Relaxed point defects in Sn3Pb7Au3Pt7Sc3Th3Zr4 (R3m)

Each is one defect in a periodic cell, named by the atoms that it adds and removes. Nearby atoms may have rearranged, and its site needn't be the most stable one. Unless it was free, the lattice is the bulk crystal's, which may come from another functional.

One Au vacancy (Au11Pb28Pt28Sc12Sn12Th12Zr16), relaxed in r2SCAN+rVV10:
119
Lattice="4.6267 8.0137 0 -9.2534 0 0 0 21.3699 38.2276" pbc="T T T"
Sc -4.627 2.671 1.804
Sc 0 2.671 1.804
Sc -2.313 6.678 1.804
Sc 2.313 6.678 1.804
Au -6.94 4.007 2.706
Au -2.313 4.007 2.706
Au -4.627 8.014 2.706
Au 0 8.014 2.706
Pb -4.627 5.343 3.764
Pb 0 5.342 3.764
Pb -2.313 9.349 3.764
Pb 2.313 9.349 3.764
Th -6.94 4.007 5.818
Th -2.313 4.007 5.818
Th -4.627 8.014 5.818
Th 0 8.014 5.818
Pt -4.627 5.342 6.939
Pt 0 5.342 6.939
Pt -2.313 9.349 6.939
Pt 2.313 9.349 6.939
Pb -6.94 6.678 7.913
Pb -2.313 6.678 7.913
Pb -4.627 10.685 7.913
Pb 0 10.685 7.913
Zr -6.94 9.349 9.735
Zr -2.313 9.349 9.735
Zr -4.627 13.356 9.735
Zr 0 13.356 9.735
Pt -6.94 6.678 10.678
Pt -2.313 6.678 10.678
Pt -4.627 10.685 10.678
Pt 0 10.685 10.678
Sn -4.627 8.014 11.489
Sn 0 8.014 11.489
Sn -2.313 12.021 11.489
Sn 2.313 12.021 11.489
Sc -4.627 10.685 13.362
Sc 0 10.685 13.362
Sc -2.313 14.692 13.362
Sc 2.313 14.692 13.362
Au -4.627 8.014 14.255
Au 0 8.014 14.256
Au -2.313 12.021 14.256
Au 2.313 12.021 14.256
Pb -6.94 9.349 15.314
Pb -2.314 9.349 15.314
Pb -4.627 13.356 15.316
Pb 0 13.356 15.314
Th -6.941 12.02 17.371
Th -2.312 12.02 17.371
Th -4.627 16.029 17.371
Th 0 16.027 17.371
Pt -4.627 13.356 18.486
Pt 0 13.359 18.488
Pt -2.311 17.362 18.488
Pt 2.311 17.362 18.488
Pb -6.939 14.691 19.466
Pb -2.315 14.691 19.466
Pb -4.627 18.699 19.463
Pb 0 18.7 19.466
Zr -4.627 13.356 21.291
Zr 0 13.371 21.287
Zr -2.301 17.356 21.287
Zr 2.301 17.356 21.287
Pt -6.94 14.692 22.227
Pt -2.313 14.692 22.227
Pt -4.627 18.699 22.216
Pt 0 18.698 22.227
Sn -4.627 16.026 23.025
Sn -2.312 20.035 23.025
Sn 2.312 20.035 23.025
Sn 0 16.027 23.143
Sc -7.045 14.752 24.923
Sc -2.209 14.752 24.923
Sc 0 18.578 24.923
Sc -4.627 18.699 24.903
Au -4.627 16.033 25.763
Au -2.319 20.031 25.763
Au 2.319 20.031 25.763
Pb -7.027 17.313 26.755
Pb -2.227 17.313 26.755
Pb 0 21.37 26.78
Pb -4.627 21.47 26.755
Th -4.627 24.041 28.731
Th -6.924 20.025 28.823
Th -2.329 20.025 28.823
Th 0 24.06 28.823
Pt -6.948 17.358 29.944
Pt -2.305 17.358 29.944
Pt -4.627 21.379 29.944
Pt 0 21.37 29.926
Pb -4.627 18.699 30.922
Pb 0 18.692 30.908
Pb -2.32 22.709 30.908
Pb 2.32 22.709 30.908
Zr -4.627 21.373 32.723
Zr 0 21.37 32.716
Zr -2.316 25.375 32.723
Zr 2.316 25.375 32.723
Pt -6.941 22.705 33.671
Pt -2.313 22.705 33.671
Pt -4.627 26.713 33.671
Pt 0 26.712 33.676
Pb -6.941 20.035 34.551
Pb -2.312 20.035 34.551
Pb -4.627 24.041 34.553
Pb 0 24.04 34.551
Zr -6.94 22.705 36.438
Zr -2.313 22.705 36.438
Zr -4.627 26.713 36.438
Zr 0 26.712 36.439
Pt -4.627 24.041 37.346
Pt 0 24.041 37.345
Pt -2.314 28.048 37.345
Pt 2.314 28.048 37.345
Sn -4.627 21.37 38.163
Sn 0 21.37 38.163
Sn -2.313 25.377 38.163
Sn 2.313 25.377 38.163
